Relaxed structures: P-43m Cu3VS4(110) on P21/c TaON(100)

2 cells of Cu3VS4(110) on 3 of TaON(100), with [001] along [001]; the film is strained by −0.1% and −3.1% in the plane and +0.9% along its normal. The learned potential PET-MAD placed the film on the substrate, for up to three pairs of terminations. DFT then relaxed up to 6 Å on each side of the interface, with the rest of the substrate held and the rest of the film rigid, and the same atoms of each slab alone.

The interface (36 Cu, 48 N, 48 O, 48 S, 48 Ta and 12 V atoms), relaxed in r2SCAN+rVV10:
240
Lattice="0 5.1739 0 -15.094 0 0 0 0 57.6" pbc="T T F"
O -13.925 0.209 7.245
O -8.894 0.209 7.245
O -3.862 0.209 7.245
O -13.745 2.797 7.245
O -8.714 2.797 7.245
O -3.683 2.797 7.245
Ta -12.937 1.401 8.387
Ta -7.905 1.401 8.387
Ta -2.874 1.401 8.387
Ta -14.736 3.987 8.39
Ta -9.705 3.987 8.39
Ta -4.674 3.987 8.39
N -11.327 0.172 8.978
N -6.296 0.172 8.978
N -1.264 0.172 8.978
N -11.315 2.757 8.98
N -6.283 2.757 8.98
N -1.252 2.757 8.98
N -13.799 0.059 9.732
N -8.768 0.059 9.732
N -3.737 0.059 9.732
N -13.874 2.645 9.733
N -8.843 2.645 9.733
N -3.812 2.645 9.733
Ta -10.34 1.399 10.347
Ta -5.309 1.399 10.347
Ta -0.277 1.399 10.347
Ta -12.301 3.986 10.345
Ta -7.27 3.986 10.345
Ta -2.238 3.986 10.345
O -11.699 2.288 11.473
O -6.667 2.288 11.473
O -1.636 2.288 11.473
O -10.943 4.875 11.472
O -5.911 4.875 11.472
O -0.88 4.875 11.472
O -14.236 1.373 12.125
O -9.205 1.373 12.125
O -4.174 1.373 12.125
O -13.435 3.96 12.124
O -8.403 3.96 12.124
O -3.372 3.96 12.124
Ta -12.803 2.242 13.229
Ta -7.772 2.242 13.229
Ta -2.74 2.242 13.229
Ta -14.869 4.829 13.229
Ta -9.838 4.829 13.229
Ta -4.807 4.829 13.229
N -11.352 0.995 13.96
N -6.321 0.995 13.96
N -1.29 0.995 13.96
N -11.289 3.582 13.96
N -6.257 3.582 13.96
N -1.226 3.582 13.96
N -13.804 0.886 14.52
N -8.773 0.886 14.52
N -3.742 0.886 14.52
N -13.868 3.473 14.52
N -8.837 3.473 14.52
N -3.805 3.473 14.52
Ta -10.287 2.226 15.251
Ta -5.256 2.226 15.251
Ta -0.225 2.226 15.251
Ta -12.354 4.813 15.251
Ta -7.322 4.813 15.251
Ta -2.291 4.813 15.251
O -10.926 0.496 16.375
O -5.895 0.496 16.375
O -0.864 0.496 16.375
O -11.715 3.083 16.375
O -6.683 3.083 16.375
O -1.652 3.083 16.375
O -14.23 2.208 16.993
O -9.199 2.208 16.993
O -4.168 2.208 16.993
O -13.442 4.795 16.993
O -8.411 4.795 16.993
O -3.379 4.795 16.993
Ta -14.869 0.478 18.117
Ta -9.838 0.478 18.117
Ta -4.807 0.478 18.117
Ta -12.803 3.065 18.117
Ta -7.772 3.065 18.117
Ta -2.74 3.065 18.117
N -11.352 1.818 18.848
N -6.321 1.818 18.848
N -1.29 1.818 18.848
N -11.289 4.405 18.848
N -6.257 4.405 18.848
N -1.226 4.405 18.848
N -13.804 1.709 19.408
N -8.773 1.709 19.408
N -3.742 1.709 19.408
N -13.868 4.296 19.408
N -8.837 4.296 19.408
N -3.805 4.296 19.408
Ta -12.354 0.463 20.139
Ta -7.322 0.463 20.139
Ta -2.291 0.463 20.139
Ta -10.287 3.049 20.139
Ta -5.256 3.049 20.139
Ta -0.225 3.049 20.139
O -0.857 1.329 21.241
O -11.725 3.893 21.247
O -1.67 3.917 21.25
O -10.912 1.308 21.252
O -5.895 1.326 21.272
O -6.678 3.918 21.269
O -13.439 0.44 21.882
O -8.412 0.429 21.908
O -3.406 0.441 21.903
O -14.217 3.035 21.864
O -9.183 3.019 21.902
O -4.162 3.024 21.902
Ta -14.825 1.327 22.964
Ta -9.802 1.292 23.035
Ta -4.778 1.309 23.04
Ta -12.788 3.891 22.999
Ta -7.827 3.902 23.044
Ta -2.8 3.911 23.011
N -11.279 0.025 23.644
N -1.228 0.086 23.596
N -1.306 2.655 23.606
N -6.234 0.051 23.722
N -11.311 2.634 23.656
N -6.311 2.658 23.681
N -13.84 2.578 24.29
N -8.794 2.548 24.392
N -3.749 2.565 24.386
N -8.813 5.139 24.398
N -13.835 5.166 24.353
N -3.768 5.157 24.416
Ta -12.265 1.328 24.949
Ta -0.288 3.933 24.864
Ta -7.228 1.344 24.998
Ta -2.15 1.348 24.962
Ta -10.443 3.9 25.108
Ta -5.354 3.881 25.056
O -11.328 0.125 26.131
O -0.981 2.496 26.085
O -11.684 2.723 26.11
O -1.323 5.083 26.059
O -6.194 2.448 26.163
O -6.484 5.016 26.216
S -9.287 3.334 27.45
Cu -1.394 3.745 27.64
S -3.513 3.067 27.716
Cu -7.628 4.763 27.733
S -11.67 0.514 29.142
S -1.012 0.193 29.186
Cu -9.948 1.965 29.194
V -9.845 4.553 29.267
Cu -2.763 1.693 29.406
V -2.953 4.291 29.466
S -4.614 0.442 29.648
S -8.084 0.709 29.559
S -10.084 3.26 31.037
Cu -11.977 4.536 31.12
Cu -0.758 4.35 31.225
S -2.654 3.04 31.265
S -13.876 3.195 31.325
Cu -8.239 4.501 31.353
S -6.4 3.183 31.453
Cu -4.476 4.366 31.51
S -0.638 0.47 33.143
S -12.092 0.487 33.157
Cu -13.913 1.838 33.172
Cu -6.413 1.846 33.236
V -13.907 4.413 33.162
S -8.233 0.526 33.255
S -4.58 0.534 33.284
V -6.404 4.447 33.256
S -13.934 3.175 35.029
S -6.387 3.175 35.029
Cu -12.047 4.432 35.113
Cu -8.274 4.43 35.114
Cu -4.5 4.432 35.113
Cu -0.727 4.43 35.114
S -10.162 3.175 35.201
S -2.615 3.175 35.201
S -11.984 0.498 37.021
S -8.343 0.499 37.02
S -4.437 0.498 37.021
S -0.796 0.499 37.02
Cu -10.168 1.835 37.022
Cu -2.621 1.835 37.022
V -10.162 4.423 37.021
V -2.615 4.423 37.021
S -10.161 3.175 38.842
S -2.614 3.175 38.842
Cu -12.047 4.43 38.927
Cu -8.274 4.432 38.926
Cu -4.5 4.43 38.927
Cu -0.727 4.432 38.926
S -13.935 3.175 39.014
S -6.388 3.175 39.014
S -12.116 0.499 40.833
S -8.211 0.498 40.834
S -4.569 0.499 40.833
S -0.664 0.498 40.834
Cu -13.942 1.835 40.835
Cu -6.394 1.835 40.835
V -13.936 4.423 40.834
V -6.388 4.423 40.834
S -13.934 3.175 42.655
S -6.387 3.175 42.655
Cu -12.047 4.432 42.739
Cu -8.274 4.43 42.741
Cu -4.5 4.432 42.739
Cu -0.727 4.43 42.741
S -10.162 3.175 42.828
S -2.615 3.175 42.828
S -11.984 0.498 44.648
S -8.343 0.499 44.646
S -4.437 0.498 44.648
S -0.796 0.499 44.646
Cu -10.168 1.835 44.648
Cu -2.621 1.835 44.648
V -10.162 4.423 44.648
V -2.615 4.423 44.648
S -10.162 3.177 46.464
S -2.615 3.177 46.464
Cu -12.068 4.412 46.543
Cu -4.521 4.412 46.543
Cu -8.287 4.475 46.575
Cu -0.74 4.475 46.575
S -13.967 3.177 46.672
S -6.42 3.177 46.672
S -12.059 0.531 48.412
S -4.512 0.531 48.412
S -8.178 0.476 48.517
S -0.63 0.476 48.517
Cu -13.916 1.841 48.501
Cu -6.369 1.841 48.501
V -13.961 4.432 48.488
V -6.414 4.432 48.488
Cu -11.971 4.181 49.959
Cu -4.424 4.181 49.959
S -13.864 3.184 50.323
S -6.316 3.184 50.323

The strained slab of P-43m Cu3VS4(110) alone (36 Cu, 48 S and 12 V atoms), relaxed in r2SCAN+rVV10:
96
Lattice="0 5.1739 0 -15.094 0 0 0 0 35.84" pbc="T T F"
S -10.065 3.206 6.534
S -2.518 3.206 6.534
Cu -8.227 4.308 6.812
Cu -0.68 4.308 6.812
S -11.928 0.498 8.329
S -4.381 0.498 8.329
Cu -10.125 1.863 8.351
Cu -2.578 1.863 8.351
V -10.154 4.45 8.373
V -2.607 4.45 8.373
S -8.267 0.547 8.456
S -0.72 0.547 8.456
S -10.171 3.191 10.191
S -2.624 3.191 10.191
Cu -8.283 4.43 10.327
Cu -0.736 4.43 10.327
Cu -12.037 4.498 10.265
Cu -4.49 4.498 10.265
S -13.915 3.205 10.386
S -6.368 3.205 10.386
S -12.094 0.53 12.2
S -8.188 0.526 12.209
S -4.547 0.53 12.2
S -0.641 0.526 12.209
Cu -13.914 1.865 12.204
Cu -6.367 1.865 12.204
V -13.911 4.453 12.203
V -6.364 4.453 12.203
S -13.911 3.203 14.023
S -6.364 3.203 14.023
Cu -12.024 4.46 14.107
Cu -8.251 4.458 14.108
Cu -4.477 4.46 14.107
Cu -0.704 4.458 14.108
S -10.139 3.203 14.195
S -2.592 3.203 14.195
S -11.961 0.525 16.015
S -8.32 0.527 16.014
S -4.414 0.525 16.015
S -0.773 0.527 16.014
Cu -10.145 1.863 16.016
Cu -2.598 1.863 16.016
V -10.139 4.45 16.015
V -2.592 4.45 16.015
S -10.138 3.203 17.836
S -2.591 3.203 17.836
Cu -12.024 4.458 17.921
Cu -8.251 4.46 17.92
Cu -4.478 4.458 17.921
Cu -0.704 4.46 17.92
S -13.912 3.203 18.008
S -6.365 3.203 18.008
S -12.093 0.527 19.827
S -8.188 0.525 19.828
S -4.546 0.527 19.827
S -0.641 0.525 19.828
Cu -13.919 1.863 19.829
Cu -6.372 1.863 19.829
V -13.913 4.45 19.828
V -6.365 4.45 19.828
S -13.911 3.203 21.649
S -6.364 3.203 21.649
Cu -12.024 4.46 21.733
Cu -8.251 4.458 21.735
Cu -4.477 4.46 21.733
Cu -0.704 4.458 21.735
S -10.139 3.203 21.822
S -2.592 3.203 21.822
S -11.961 0.525 23.641
S -8.32 0.527 23.64
S -4.414 0.525 23.641
S -0.773 0.527 23.64
Cu -10.145 1.863 23.642
Cu -2.598 1.863 23.642
V -10.139 4.45 23.642
V -2.592 4.45 23.642
S -10.139 3.205 25.458
S -2.592 3.205 25.458
Cu -12.045 4.44 25.537
Cu -4.498 4.44 25.537
Cu -8.264 4.503 25.569
Cu -0.717 4.503 25.569
S -13.944 3.204 25.666
S -6.397 3.204 25.666
S -12.037 0.559 27.406
S -4.489 0.559 27.406
S -8.155 0.504 27.511
S -0.608 0.504 27.511
Cu -13.893 1.869 27.495
Cu -6.346 1.869 27.495
V -13.938 4.46 27.482
V -6.391 4.46 27.482
Cu -11.948 4.209 28.952
Cu -4.401 4.209 28.952
S -13.841 3.212 29.317
S -6.293 3.212 29.317
